Relaxed structures from a DFT study of Re on Hf's site in HfO2 (P21/c)

They can include metastable forms and reference structures, such as a clean host or a free molecule. Learned potentials proposed many of the starting structures, and made any amorphous part.

A periodic cell (Hf47O96Re, charge +1, net moment 2 μB), relaxed in HSE06:
144
Lattice="-4.2463 10.3485 -5.2284 4.2463 10.3485 5.2284 11.134 -5.1742 -5.2284" pbc="T T T"
Hf 7.785 7.535 -8.919
O 6.261 6.363 -7.848
O 6.738 3.974 -7.684
O 6.685 9.075 -7.721
O 8.528 1.707 -7.045
O 8.5 6.815 -7.026
O 3.407 6.877 -7.047
Hf 5.125 2.816 -6.755
Hf -0.014 7.976 -6.755
Hf 5.102 7.989 -6.751
Hf 7.339 0.218 -6.308
Hf 2.214 5.39 -6.313
Re 7.322 5.396 -6.286
Hf 2.21 10.57 -6.32
Hf 7.341 10.562 -6.315
O 8.937 4.337 -6.07
O 9.052 -0.876 -6.023
O 3.931 4.286 -6.009
O -1.206 9.464 -6.021
O 3.924 9.474 -6.026
O 9.043 9.45 -6.016
O 5.815 6.47 -5.38
O 10.883 -3.844 -5.305
O 10.897 1.331 -5.345
O 5.777 1.369 -5.332
O 0.648 6.504 -5.337
O 10.885 6.497 -5.346
O 0.64 11.68 -5.343
O 5.773 11.681 -5.342
O 10.895 11.67 -5.348
O 6.309 3.915 -5.154
O 1.118 9.022 -5.114
O 6.225 9.009 -5.11
O 8.059 6.06 -4.553
O 8.091 0.88 -4.429
O 2.977 6.073 -4.439
O -2.164 11.232 -4.436
O 2.963 11.243 -4.443
O 8.087 11.225 -4.434
Hf 9.805 -0.218 -4.144
Hf 4.663 4.958 -4.139
Hf 9.805 4.973 -4.144
Hf -0.451 10.137 -4.143
Hf 4.665 10.145 -4.139
Hf 9.803 10.138 -4.142
Hf 9.805 15.301 -4.141
Hf 6.914 2.379 -3.699
Hf 12.02 2.369 -3.702
Hf 12.032 7.549 -3.699
Hf 1.772 7.553 -3.699
Hf 6.893 7.572 -3.698
Hf 1.773 12.726 -3.7
Hf 6.908 12.72 -3.696
Hf 12.041 12.717 -3.705
O 8.635 -1.73 -3.412
O 3.484 3.471 -3.407
O 8.613 3.494 -3.42
O -1.632 8.637 -3.411
O 8.615 8.633 -3.416
O 3.482 8.654 -3.403
O -1.655 13.795 -3.387
O 3.481 13.83 -3.398
O 8.649 13.804 -3.405
O 5.333 1.258 -2.728
O 10.455 1.252 -2.731
O 0.187 6.446 -2.721
O 5.33 6.441 -2.75
O 10.445 6.426 -2.743
O 0.202 11.607 -2.728
O 5.337 11.606 -2.726
O 10.464 11.625 -2.729
O 5.333 16.778 -2.728
O 5.808 -1.258 -2.499
O 0.673 3.924 -2.497
O 5.804 3.918 -2.516
O 10.932 3.92 -2.504
O 0.676 9.094 -2.495
O 5.811 9.088 -2.499
O 10.923 9.098 -2.497
O 0.663 14.259 -2.494
O 5.812 14.264 -2.497
O 7.672 6.843 -1.868
O 2.518 1.702 -1.82
O 7.654 1.71 -1.835
O 12.769 1.7 -1.825
O 2.521 6.873 -1.824
O 12.765 6.884 -1.813
O 2.524 12.049 -1.823
O 7.66 12.057 -1.817
O 2.524 17.22 -1.827
Hf -0.897 2.803 -1.52
Hf 4.23 2.799 -1.528
Hf 9.365 2.804 -1.526
Hf -0.906 7.97 -1.544
Hf 4.228 7.976 -1.525
Hf 9.362 7.977 -1.528
Hf -0.899 13.139 -1.512
Hf 4.235 13.154 -1.523
Hf 1.334 0.212 -1.08
Hf 1.333 5.388 -1.083
Hf 6.463 5.386 -1.092
Hf 11.593 5.385 -1.082
Hf 1.337 10.569 -1.094
Hf 6.464 10.569 -1.083
Hf 1.334 15.734 -1.092
O 3.04 4.283 -0.784
O 8.172 4.284 -0.79
O 13.303 4.289 -0.787
O 3.031 9.456 -0.785
O 8.171 9.459 -0.793
O 3.043 14.636 -0.785
O 4.889 6.498 -0.123
O 10.028 6.51 -0.117
O 4.885 11.679 -0.108
O 0.238 3.835 0.12
O 5.365 3.845 0.113
O 10.497 3.845 0.118
O 0.156 9.022 0.098
O 5.358 9.018 0.115
O 10.492 9.03 0.119
O 0.232 14.183 0.113
O 5.365 14.195 0.118
O 0.234 19.359 0.126
O 2.075 6.049 0.801
O 12.345 6.05 0.806
O 7.219 6.072 0.773
O 2.067 11.224 0.795
O 7.208 11.234 0.793
O 2.078 16.405 0.793
Hf 3.786 4.952 1.09
Hf 8.92 4.959 1.087
Hf 3.788 10.132 1.092
Hf 8.917 10.135 1.093
Hf 3.792 15.308 1.09
Hf 6.021 7.546 1.524
Hf 11.146 7.545 1.527
Hf 6.015 12.719 1.531
O 2.592 8.644 1.82
O 7.731 8.65 1.825
O 2.604 13.817 1.827
O 4.449 6.428 2.492
O 4.44 11.605 2.514
O 4.916 9.09 2.733
Hf 3.35 7.97 3.698

A periodic cell (Hf47O96Re, net moment 3 μB), relaxed in HSE06:
144
Lattice="-4.2463 10.3485 -5.2284 4.2463 10.3485 5.2284 11.134 -5.1742 -5.2284" pbc="T T T"
Hf 7.785 7.537 -8.934
O 6.21 6.43 -7.958
O 6.683 3.919 -7.717
O 6.688 9.092 -7.733
O 3.403 6.885 -7.059
O 8.537 1.698 -7.048
O 8.524 6.878 -7.048
Hf 5.111 7.977 -6.757
Hf 5.103 2.831 -6.734
Hf -0.01 7.935 -6.747
Hf 7.333 0.221 -6.311
Hf 2.178 5.43 -6.314
Hf 7.336 5.389 -6.309
Hf 2.222 10.544 -6.314
Hf 7.345 10.562 -6.322
O 9.047 -0.884 -6.019
O 3.898 4.318 -5.986
O 9.052 4.29 -6.021
O -1.181 9.459 -6.023
O 3.943 9.476 -6.025
O 9.053 9.468 -6.024
O 0.504 6.359 -5.507
O 10.9 1.321 -5.366
O 5.769 11.681 -5.351
O 10.905 -3.845 -5.345
O 5.768 1.344 -5.34
O 5.764 6.514 -5.339
O 10.904 6.504 -5.344
O 0.651 11.646 -5.344
O 10.887 11.68 -5.34
O 6.221 3.865 -5.1
O 1.127 8.903 -5.075
O 6.257 9.023 -5.114
O 8.086 0.891 -4.435
O 2.886 6.143 -4.404
O 8.091 6.061 -4.435
O -2.153 11.219 -4.433
O 2.962 11.214 -4.431
O 8.085 11.241 -4.434
Hf -0.436 10.099 -4.154
Hf 4.696 10.157 -4.154
Hf 9.797 -0.215 -4.146
Hf 4.62 4.997 -4.131
Hf 9.803 4.96 -4.143
Hf 9.797 10.141 -4.138
Hf 9.803 15.312 -4.144
Hf 6.887 2.381 -3.702
Hf 12.034 2.37 -3.709
Hf 6.904 7.548 -3.706
Hf 12.036 7.558 -3.702
Hf 1.774 12.706 -3.698
Hf 6.906 12.736 -3.7
Hf 12.025 12.717 -3.697
Re 1.853 7.644 -3.507
O 8.616 -1.698 -3.408
O 3.47 3.486 -3.394
O 8.606 3.473 -3.409
O -1.636 8.646 -3.392
O 8.612 8.647 -3.408
O 3.525 8.652 -3.407
O -1.643 13.812 -3.41
O 3.485 13.81 -3.414
O 8.607 13.84 -3.389
O 0.24 6.478 -2.776
O 5.345 16.796 -2.779
O 5.324 1.26 -2.729
O 10.458 1.259 -2.741
O 5.326 6.449 -2.724
O 10.459 6.434 -2.737
O 0.204 11.578 -2.725
O 5.342 11.616 -2.734
O 10.454 11.614 -2.722
O 5.801 -1.256 -2.489
O 0.672 3.932 -2.504
O 5.79 3.928 -2.499
O 10.93 3.917 -2.507
O 0.74 9.077 -2.496
O 5.815 9.105 -2.495
O 10.93 9.096 -2.497
O 0.673 14.251 -2.5
O 5.793 14.283 -2.5
O 2.522 1.705 -1.816
O 7.639 1.7 -1.819
O 12.774 1.704 -1.828
O 2.557 6.871 -1.818
O 7.643 6.883 -1.819
O 12.778 6.877 -1.826
O 2.532 12.037 -1.829
O 7.647 12.075 -1.812
O 2.492 17.226 -1.826
Hf -0.898 2.808 -1.537
Hf 4.236 2.793 -1.526
Hf 9.357 2.8 -1.537
Hf -0.897 7.97 -1.53
Hf 4.293 7.992 -1.499
Hf 9.36 7.978 -1.53
Hf -0.898 13.144 -1.526
Hf 4.233 13.156 -1.525
Hf 1.346 0.211 -1.082
Hf 1.331 5.369 -1.095
Hf 6.464 5.383 -1.089
Hf 11.589 5.39 -1.096
Hf 1.349 10.572 -1.074
Hf 6.474 10.58 -1.085
Hf 1.326 15.726 -1.083
O 3.045 4.29 -0.794
O 8.174 4.29 -0.801
O 13.3 4.285 -0.791
O 3.054 9.451 -0.789
O 8.179 9.475 -0.794
O 3.001 14.592 -0.786
O 4.893 6.502 -0.113
O 10.022 6.504 -0.135
O 4.889 11.667 -0.119
O 0.242 3.845 0.107
O 5.359 3.827 0.115
O 10.493 3.843 0.109
O 0.236 9.013 0.108
O 5.377 9.017 0.117
O 10.488 9.024 0.118
O 0.223 14.192 0.118
O 5.362 14.168 0.112
O 0.242 19.364 0.12
O 7.204 6.044 0.794
O 2.083 6.057 0.779
O 12.342 6.063 0.78
O 2.09 11.233 0.794
O 7.209 11.236 0.798
O 2.068 16.402 0.794
Hf 3.791 4.95 1.088
Hf 8.922 4.956 1.082
Hf 3.8 10.134 1.091
Hf 8.915 10.126 1.099
Hf 3.814 15.335 1.058
Hf 6.025 7.537 1.535
Hf 11.154 7.549 1.514
Hf 6.015 12.721 1.526
O 2.605 8.645 1.82
O 7.732 8.633 1.815
O 2.608 13.824 1.822
O 4.434 6.421 2.496
O 4.453 11.607 2.499
O 4.924 9.091 2.73
Hf 3.354 7.973 3.701

A periodic cell (Hf47O96Re, charge -1, net moment 2 μB), relaxed in HSE06:
144
Lattice="-4.2463 10.3485 -5.2284 4.2463 10.3485 5.2284 11.134 -5.1742 -5.2284" pbc="T T T"
Hf 7.789 7.532 -8.935
O 6.212 6.429 -7.961
O 6.679 3.921 -7.722
O 6.689 9.092 -7.731
O 3.408 6.886 -7.068
O 8.509 1.722 -7.032
O 8.524 6.881 -7.047
Hf 5.113 7.977 -6.756
Hf 5.108 2.821 -6.74
Hf -0.005 7.942 -6.744
Hf 7.337 0.224 -6.31
Hf 2.194 5.433 -6.296
Hf 7.341 5.384 -6.307
Hf 2.211 10.535 -6.308
Hf 7.339 10.563 -6.316
O 9.053 -0.875 -6.023
O 3.91 4.305 -6.008
O 9.053 4.296 -6.019
O -1.202 9.443 -6.017
O 3.948 9.481 -6.034
O 9.054 9.472 -6.027
O 0.507 6.367 -5.496
O 10.904 -3.848 -5.345
O 5.766 1.339 -5.339
O 10.894 1.327 -5.332
O 5.776 6.513 -5.344
O 10.902 6.506 -5.345
O 0.645 11.658 -5.344
O 5.777 11.692 -5.347
O 10.886 11.677 -5.343
O 6.232 3.856 -5.108
O 1.125 8.953 -5.123
O 6.262 9.023 -5.116
O 8.08 0.881 -4.426
O 2.934 6.109 -4.436
O 8.092 6.06 -4.431
O -2.152 11.215 -4.431
O 2.961 11.225 -4.436
O 8.085 11.234 -4.429
Hf 9.8 -0.214 -4.142
Hf 4.613 4.999 -4.144
Hf 9.802 4.956 -4.145
Hf -0.422 10.081 -4.147
Hf 4.683 10.136 -4.142
Hf 9.798 10.138 -4.141
Hf 9.802 15.308 -4.143
Hf 6.886 2.38 -3.697
Hf 12.028 2.367 -3.703
Hf 6.899 7.548 -3.704
Hf 12.042 7.559 -3.701
Hf 1.774 12.709 -3.702
Hf 6.899 12.731 -3.696
Hf 12.026 12.716 -3.694
Re 1.821 7.623 -3.51
O 8.621 -1.705 -3.414
O 3.481 3.467 -3.401
O 8.608 3.469 -3.409
O -1.648 8.643 -3.395
O 8.618 8.64 -3.413
O 3.557 8.663 -3.401
O -1.642 13.812 -3.412
O 3.484 13.818 -3.409
O 8.61 13.827 -3.401
O 5.346 16.797 -2.775
O 5.324 1.252 -2.727
O 10.453 1.256 -2.727
O 0.13 6.434 -2.697
O 5.333 6.439 -2.722
O 10.465 6.433 -2.737
O 0.203 11.601 -2.733
O 5.338 11.61 -2.728
O 10.447 11.608 -2.726
O 5.807 -1.26 -2.507
O 0.689 3.915 -2.504
O 5.797 3.92 -2.492
O 10.927 3.915 -2.499
O 0.696 9.121 -2.474
O 5.845 9.099 -2.487
O 10.934 9.097 -2.498
O 0.672 14.262 -2.501
O 5.795 14.279 -2.497
O 2.523 1.698 -1.816
O 7.637 1.705 -1.816
O 12.772 1.707 -1.82
O 2.531 6.871 -1.786
O 7.652 6.877 -1.821
O 12.777 6.884 -1.818
O 2.529 12.043 -1.828
O 7.648 12.067 -1.812
O 2.493 17.225 -1.828
Hf -0.893 2.809 -1.536
Hf 4.235 2.796 -1.525
Hf 9.351 2.798 -1.529
Hf -0.881 7.966 -1.537
Hf 4.261 7.994 -1.528
Hf 9.363 7.977 -1.533
Hf -0.895 13.146 -1.53
Hf 4.233 13.161 -1.52
Hf 1.347 0.209 -1.078
Hf 1.319 5.382 -1.102
Hf 6.46 5.386 -1.09
Hf 11.588 5.389 -1.096
Hf 1.34 10.575 -1.083
Hf 6.469 10.573 -1.085
Hf 1.333 15.728 -1.081
O 3.044 4.289 -0.797
O 8.174 4.292 -0.795
O 13.301 4.289 -0.796
O 3.047 9.46 -0.784
O 8.182 9.472 -0.796
O 3.004 14.596 -0.782
O 4.892 6.501 -0.117
O 10.022 6.505 -0.135
O 4.888 11.67 -0.116
O 0.237 3.839 0.11
O 5.361 3.833 0.116
O 10.493 3.85 0.116
O 0.238 9.014 0.12
O 5.369 9.017 0.114
O 10.491 9.021 0.111
O 0.226 14.189 0.117
O 5.366 14.17 0.117
O 0.235 19.361 0.119
O 2.074 6.048 0.792
O 7.206 6.051 0.793
O 12.341 6.057 0.781
O 2.088 11.234 0.802
O 7.208 11.227 0.8
O 2.063 16.397 0.8
Hf 3.787 4.956 1.082
Hf 8.923 4.959 1.088
Hf 3.796 10.131 1.089
Hf 8.918 10.124 1.096
Hf 3.826 15.349 1.076
Hf 6.02 7.539 1.53
Hf 11.154 7.548 1.513
Hf 6.016 12.719 1.527
O 2.604 8.642 1.821
O 7.729 8.636 1.817
O 2.614 13.826 1.824
O 4.432 6.427 2.493
O 4.451 11.604 2.501
O 4.922 9.09 2.73
Hf 3.355 7.972 3.7

A periodic cell (Hf47O96Re, charge +1, net moment 2 μB), relaxed in DD-r2SCAN (22% exact exchange):
144
Lattice="-4.2408 10.328 -5.2028 4.2408 10.328 5.2028 11.0645 -5.164 -5.2028" pbc="T T T"
Hf 7.721 7.524 -8.878
O 6.203 6.35 -7.81
O 6.69 3.968 -7.651
O 6.638 9.06 -7.688
O 8.452 1.724 -6.993
O 8.428 6.82 -6.976
O 3.357 6.884 -6.995
Hf 5.082 2.806 -6.721
Hf -0.031 7.957 -6.722
Hf 5.06 7.971 -6.719
Hf 7.285 0.214 -6.279
Hf 2.185 5.376 -6.283
Re 7.267 5.385 -6.257
Hf 2.18 10.545 -6.29
Hf 7.287 10.538 -6.285
O 8.891 4.342 -6.055
O 9.007 -0.854 -6.012
O 3.909 4.298 -5.999
O -1.202 9.465 -6.01
O 3.904 9.476 -6.015
O 8.996 9.45 -6.004
O 10.809 -3.833 -5.276
O 10.823 1.332 -5.315
O 5.728 1.366 -5.302
O 0.624 6.493 -5.307
O 5.766 6.459 -5.35
O 10.812 6.487 -5.316
O 10.821 11.65 -5.317
O 0.617 11.659 -5.313
O 5.724 11.66 -5.311
O 6.269 3.901 -5.132
O 1.106 9.002 -5.095
O 6.189 8.989 -5.091
O 7.998 6.032 -4.517
O 8.025 0.858 -4.389
O 2.936 6.04 -4.4
O -2.178 11.191 -4.398
O 2.923 11.2 -4.403
O 8.022 11.182 -4.395
Hf 9.748 -0.214 -4.124
Hf 4.631 4.95 -4.119
Hf 9.749 4.966 -4.124
Hf -0.458 10.121 -4.123
Hf 4.634 10.128 -4.119
Hf 9.746 10.121 -4.122
Hf 9.748 15.274 -4.12
Hf 6.869 2.377 -3.682
Hf 11.95 2.368 -3.685
Hf 1.752 7.541 -3.682
Hf 11.962 7.537 -3.682
Hf 6.85 7.56 -3.681
Hf 1.753 12.704 -3.683
Hf 6.863 12.698 -3.679
Hf 11.97 12.695 -3.687
O 8.6 -1.749 -3.414
O 3.473 3.444 -3.409
O 8.575 3.469 -3.42
O -1.62 8.602 -3.412
O 3.472 8.616 -3.406
O 8.578 8.597 -3.417
O -1.642 13.751 -3.388
O 3.47 13.783 -3.399
O 8.614 13.755 -3.407
O 10.391 1.248 -2.713
O 5.294 1.254 -2.71
O 0.174 6.43 -2.704
O 5.292 6.425 -2.732
O 10.381 6.411 -2.724
O 0.188 11.582 -2.71
O 5.298 11.582 -2.708
O 10.399 11.598 -2.711
O 5.294 16.743 -2.711
O 5.781 -1.254 -2.493
O 0.67 3.917 -2.491
O 5.776 3.912 -2.508
O 10.879 3.914 -2.498
O 0.672 9.078 -2.489
O 5.783 9.072 -2.492
O 10.871 9.082 -2.491
O 0.66 14.233 -2.487
O 5.785 14.238 -2.491
O 2.488 1.718 -1.795
O 7.598 1.727 -1.808
O 12.689 1.717 -1.799
O 7.618 6.848 -1.843
O 2.49 6.879 -1.798
O 12.684 6.891 -1.787
O 2.494 12.046 -1.796
O 7.604 12.053 -1.792
O 2.493 17.206 -1.8
Hf -0.894 2.794 -1.513
Hf 4.207 2.79 -1.52
Hf 9.318 2.795 -1.519
Hf -0.904 7.952 -1.535
Hf 4.206 7.957 -1.518
Hf 9.316 7.958 -1.52
Hf -0.895 13.111 -1.506
Hf 4.213 13.125 -1.516
Hf 1.323 0.209 -1.076
Hf 1.322 5.374 -1.08
Hf 6.427 5.372 -1.087
Hf 11.533 5.371 -1.078
Hf 1.327 10.545 -1.089
Hf 6.429 10.544 -1.078
Hf 1.324 15.7 -1.087
O 3.038 4.295 -0.799
O 8.145 4.295 -0.803
O 13.252 4.301 -0.802
O 3.031 9.458 -0.8
O 8.144 9.46 -0.808
O 3.041 14.627 -0.799
O 4.86 6.488 -0.118
O 9.973 6.498 -0.112
O 4.855 11.658 -0.103
O 0.245 3.826 0.114
O 5.346 3.835 0.107
O 10.454 3.835 0.111
O 0.166 9.004 0.092
O 5.34 8.999 0.109
O 10.449 9.008 0.112
O 0.239 14.153 0.107
O 5.348 14.165 0.112
O 0.24 19.319 0.121
O 2.054 6.018 0.813
O 7.173 6.041 0.787
O 12.273 6.016 0.82
O 2.046 11.181 0.809
O 7.162 11.192 0.806
O 2.057 16.353 0.807
Hf 3.774 4.946 1.084
Hf 8.883 4.952 1.081
Hf 3.776 10.115 1.086
Hf 8.88 10.118 1.087
Hf 3.78 15.281 1.084
Hf 5.995 7.535 1.516
Hf 11.096 7.533 1.519
Hf 5.989 12.697 1.523
O 2.601 8.606 1.792
O 7.714 8.613 1.798
O 2.612 13.769 1.799
O 4.43 6.413 2.485
O 4.421 11.58 2.506
O 4.908 9.074 2.714
Hf 3.347 7.951 3.68

A periodic cell (Hf47O96Re, net moment 3 μB), relaxed in DD-r2SCAN (22% exact exchange):
144
Lattice="-4.2408 10.328 -5.2028 4.2408 10.328 5.2028 11.0645 -5.164 -5.2028" pbc="T T T"
Hf 7.72 7.524 -8.889
O 6.152 6.414 -7.914
O 6.635 3.912 -7.684
O 6.64 9.075 -7.699
O 8.461 1.714 -6.995
O 3.354 6.887 -7.009
O 8.449 6.883 -6.995
Hf 5.061 2.819 -6.701
Hf -0.027 7.916 -6.712
Hf 5.069 7.956 -6.723
Hf 7.278 0.215 -6.28
Hf 2.149 5.414 -6.282
Hf 7.281 5.374 -6.278
Hf 2.19 10.517 -6.281
Hf 7.29 10.536 -6.291
O 9 -0.863 -6.007
O 3.876 4.324 -5.972
O 9.006 4.3 -6.009
O -1.178 9.459 -6.01
O 3.919 9.473 -6.011
O 9.006 9.468 -6.011
O 0.487 6.353 -5.466
O 10.831 -3.837 -5.314
O 5.718 1.341 -5.307
O 10.826 1.319 -5.334
O 5.716 6.5 -5.307
O 10.829 6.491 -5.312
O 0.627 11.627 -5.312
O 5.72 11.658 -5.318
O 10.813 11.657 -5.308
O 6.184 3.853 -5.08
O 1.115 8.888 -5.058
O 6.218 9.002 -5.093
O 8.02 0.867 -4.394
O 8.025 6.027 -4.394
O 2.854 6.112 -4.37
O -2.168 11.177 -4.394
O 2.92 11.169 -4.391
O 8.02 11.197 -4.394
Hf 9.74 -0.213 -4.124
Hf 4.59 4.987 -4.11
Hf 9.745 4.951 -4.122
Hf -0.445 10.083 -4.131
Hf 4.663 10.138 -4.132
Hf 9.739 10.122 -4.116
Hf 9.745 15.283 -4.123
Hf 6.842 2.377 -3.683
Hf 11.963 2.368 -3.69
Hf 6.859 7.534 -3.688
Hf 11.965 7.544 -3.683
Hf 1.754 12.684 -3.68
Hf 6.86 12.712 -3.681
Hf 11.954 12.694 -3.679
Re 1.835 7.627 -3.494
O 8.579 -1.716 -3.409
O 8.569 3.444 -3.409
O 3.457 3.459 -3.393
O -1.625 8.609 -3.392
O 3.512 8.616 -3.404
O 8.575 8.608 -3.408
O -1.63 13.765 -3.409
O 3.473 13.761 -3.415
O 8.57 13.791 -3.389
O 0.224 6.461 -2.755
O 5.305 16.759 -2.758
O 5.284 1.253 -2.709
O 10.393 1.253 -2.721
O 5.288 6.431 -2.705
O 10.394 6.417 -2.717
O 0.189 11.555 -2.706
O 5.302 11.589 -2.715
O 10.388 11.588 -2.702
O 5.774 -1.254 -2.483
O 0.669 3.924 -2.496
O 5.763 3.92 -2.49
O 10.876 3.909 -2.498
O 0.732 9.064 -2.488
O 5.786 9.087 -2.488
O 10.876 9.079 -2.489
O 0.67 14.224 -2.492
O 5.765 14.255 -2.492
O 2.49 1.72 -1.789
O 7.583 1.714 -1.791
O 12.694 1.719 -1.801
O 2.529 6.871 -1.795
O 7.587 6.888 -1.791
O 12.697 6.882 -1.798
O 2.501 12.031 -1.802
O 7.591 12.068 -1.785
O 2.463 17.21 -1.798
Hf -0.896 2.797 -1.528
Hf 4.213 2.784 -1.517
Hf 9.308 2.789 -1.528
Hf -0.895 7.95 -1.522
Hf 4.27 7.972 -1.491
Hf 9.312 7.957 -1.521
Hf -0.895 13.113 -1.517
Hf 4.211 13.125 -1.516
Hf 1.335 0.206 -1.077
Hf 1.32 5.354 -1.089
Hf 6.428 5.368 -1.083
Hf 11.528 5.374 -1.09
Hf 1.337 10.547 -1.068
Hf 6.439 10.554 -1.079
Hf 1.316 15.691 -1.077
O 3.043 4.299 -0.806
O 8.147 4.301 -0.814
O 13.247 4.295 -0.804
O 3.049 9.448 -0.801
O 8.151 9.475 -0.807
O 2.999 14.581 -0.799
O 4.864 6.49 -0.106
O 9.966 6.491 -0.127
O 4.859 11.645 -0.112
O 0.248 3.833 0.103
O 5.341 3.818 0.11
O 10.449 3.832 0.104
O 0.242 8.992 0.103
O 5.359 8.996 0.113
O 10.445 9.002 0.112
O 5.344 14.139 0.108
O 0.229 14.16 0.113
O 0.248 19.323 0.115
O 2.063 6.026 0.793
O 7.158 6.011 0.809
O 12.271 6.03 0.794
O 2.068 11.189 0.808
O 7.163 11.193 0.812
O 2.047 16.348 0.81
Hf 3.778 4.943 1.084
Hf 8.884 4.949 1.077
Hf 3.786 10.115 1.087
Hf 8.878 10.109 1.094
Hf 3.798 15.305 1.056
Hf 5.999 7.524 1.529
Hf 11.103 7.535 1.507
Hf 5.989 12.698 1.519
O 2.613 8.607 1.795
O 7.714 8.596 1.79
O 2.614 13.774 1.796
O 4.415 6.405 2.49
O 4.433 11.58 2.492
O 4.915 9.074 2.713
Hf 3.351 7.953 3.684

A periodic cell (Hf47O96Re, charge -1, net moment 2 μB), relaxed in DD-r2SCAN (22% exact exchange):
144
Lattice="-4.2408 10.328 -5.2028 4.2408 10.328 5.2028 11.0645 -5.164 -5.2028" pbc="T T T"
Hf 7.722 7.522 -8.891
O 6.153 6.414 -7.917
O 6.63 3.915 -7.69
O 6.64 9.076 -7.698
O 8.433 1.738 -6.98
O 3.36 6.889 -7.019
O 8.449 6.887 -6.994
Hf 5.067 2.811 -6.707
Hf -0.023 7.923 -6.709
Hf 5.07 7.957 -6.722
Hf 7.282 0.22 -6.28
Hf 2.165 5.419 -6.266
Hf 7.286 5.37 -6.277
Hf 2.18 10.51 -6.276
Hf 7.284 10.539 -6.285
O 9.006 -0.853 -6.011
O 3.889 4.312 -5.997
O 9.006 4.307 -6.006
O -1.2 9.446 -6.006
O 3.923 9.479 -6.02
O 9.006 9.472 -6.014
O 0.487 6.36 -5.458
O 10.828 -3.838 -5.314
O 5.716 1.337 -5.307
O 10.819 1.327 -5.3
O 5.728 6.501 -5.314
O 10.827 6.495 -5.314
O 0.621 11.638 -5.313
O 5.727 11.67 -5.315
O 10.812 11.656 -5.311
O 6.195 3.845 -5.088
O 1.106 8.933 -5.102
O 6.222 9.002 -5.095
O 8.015 0.859 -4.387
O 8.027 6.027 -4.391
O 2.904 6.079 -4.405
O -2.169 11.176 -4.392
O 2.919 11.18 -4.395
O 8.018 11.191 -4.389
Hf 9.742 -0.21 -4.121
Hf 9.744 4.949 -4.124
Hf 4.583 4.989 -4.124
Hf -0.433 10.069 -4.125
Hf 4.65 10.118 -4.12
Hf 9.74 10.12 -4.12
Hf 9.743 15.281 -4.122
Hf 6.841 2.378 -3.679
Hf 11.957 2.366 -3.685
Hf 6.854 7.535 -3.686
Hf 11.97 7.547 -3.683
Hf 1.753 12.687 -3.685
Hf 6.853 12.708 -3.678
Hf 11.955 12.694 -3.676
Re 1.801 7.608 -3.495
O 8.584 -1.722 -3.415
O 3.469 3.44 -3.403
O 8.57 3.441 -3.409
O -1.638 8.607 -3.397
O 3.547 8.627 -3.397
O 8.581 8.602 -3.413
O -1.631 13.767 -3.412
O 3.472 13.77 -3.411
O 8.572 13.779 -3.402
O 5.306 16.76 -2.755
O 5.284 1.246 -2.708
O 10.388 1.251 -2.708
O 0.114 6.414 -2.677
O 5.295 6.422 -2.704
O 10.4 6.417 -2.718
O 0.186 11.581 -2.715
O 5.297 11.584 -2.709
O 10.382 11.582 -2.707
O 5.778 -1.257 -2.499
O 0.685 3.907 -2.496
O 5.768 3.913 -2.485
O 10.873 3.909 -2.491
O 0.684 9.111 -2.465
O 5.817 9.082 -2.479
O 10.88 9.081 -2.491
O 0.668 14.236 -2.494
O 5.766 14.251 -2.489
O 2.492 1.715 -1.79
O 7.581 1.719 -1.788
O 12.69 1.723 -1.793
O 2.502 6.873 -1.763
O 7.596 6.882 -1.793
O 12.694 6.89 -1.791
O 2.498 12.037 -1.802
O 7.591 12.062 -1.786
O 2.463 17.211 -1.801
Hf -0.891 2.799 -1.527
Hf 4.212 2.787 -1.517
Hf 9.303 2.789 -1.521
Hf -0.879 7.948 -1.529
Hf 4.239 7.975 -1.519
Hf 9.314 7.958 -1.525
Hf -0.893 13.117 -1.522
Hf 4.211 13.13 -1.512
Hf 1.335 0.205 -1.074
Hf 1.307 5.368 -1.097
Hf 6.423 5.371 -1.085
Hf 11.527 5.374 -1.09
Hf 6.434 10.548 -1.08
Hf 1.328 10.551 -1.077
Hf 1.322 15.694 -1.077
O 3.04 4.299 -0.81
O 8.146 4.303 -0.809
O 13.248 4.301 -0.811
O 3.041 9.458 -0.796
O 8.154 9.472 -0.809
O 3 14.584 -0.796
O 4.862 6.49 -0.11
O 9.966 6.493 -0.128
O 4.858 11.648 -0.11
O 0.242 3.83 0.105
O 5.342 3.824 0.11
O 10.449 3.839 0.11
O 0.244 8.994 0.116
O 5.35 8.997 0.109
O 10.448 9 0.106
O 5.346 14.141 0.111
O 0.231 14.159 0.111
O 0.241 19.321 0.113
O 2.054 6.018 0.805
O 7.16 6.018 0.807
O 12.269 6.025 0.794
O 2.065 11.192 0.817
O 7.162 11.184 0.813
O 2.041 16.344 0.814
Hf 3.774 4.949 1.078
Hf 8.885 4.952 1.083
Hf 3.782 10.114 1.085
Hf 8.88 10.107 1.091
Hf 3.81 15.318 1.073
Hf 5.995 7.528 1.523
Hf 11.103 7.535 1.506
Hf 5.991 12.697 1.519
O 2.611 8.604 1.795
O 7.712 8.599 1.791
O 2.619 13.777 1.799
O 4.413 6.412 2.487
O 4.43 11.578 2.494
O 4.913 9.074 2.711
Hf 3.351 7.953 3.683
